Relaxed structures from a DFT study of these cases:
- the reaction Hf(HCOO)2* + Cl* + HCOOH(g) → Hf(HCOO)3* + HCl(g) at a top Hf atom (originally bonded to 4 O and 3 Cl) on chlorinated monoclinic HfO2(-111), with 9.2 Cl per nm²
- the reaction Hf(HCOO)3* + Cl* → Hf vacancy + HfCl(HCOO)3(g) at a top Hf atom (originally bonded to 4 O and 3 Cl) on chlorinated monoclinic HfO2(-111), with 9.2 Cl per nm²
- the reaction Hf* + 4 Cl* → Hf vacancy + HfCl4(g) at a top Hf atom (originally bonded to 4 O and 3 Cl) on chlorinated monoclinic HfO2(-111), with 9.2 Cl per nm²
- the reaction Hf* + 4 Cl* + 3 HCOOH(g) → Hf vacancy + HfCl(HCOO)3(g) + 3 HCl(g) at a top Hf atom (originally bonded to 4 O and 3 Cl) on chlorinated monoclinic HfO2(-111), with 9.2 Cl per nm²
- a top Hf atom (originally bonded to 4 O and 3 Cl) carrying 3 HCOO (the surface has 3 Cl fewer) on chlorinated monoclinic HfO2(-111), with 9.2 Cl per nm²
- a top Hf atom (originally bonded to 4 O and 3 Cl) carrying 2 HCOO (the surface has 2 Cl fewer) on chlorinated monoclinic HfO2(-111), with 9.2 Cl per nm²

They can include metastable forms and reference structures, such as a clean host or a free molecule. Learned potentials proposed many of the starting structures, and made any amorphous part.

A molecule (3 C, 1 Cl, 3 H, 1 Hf and 6 O atoms), relaxed in r2SCAN+rVV10:
14
pbc="F F F"
Hf -0.467 -0.191 0.19
Cl -2.444 -0.84 1.252
O 0.256 -2.059 -0.617
C 0.869 -2.333 0.461
O 0.832 -1.509 1.413
H 1.419 -3.277 0.555
O -1.297 1.716 -0.584
C -1.454 1.174 -1.711
O -1.09 -0.034 -1.871
H -1.898 1.728 -2.545
O 0.345 1.231 1.618
C 1.35 1.434 0.877
O 1.452 0.819 -0.226
H 2.127 2.141 1.189
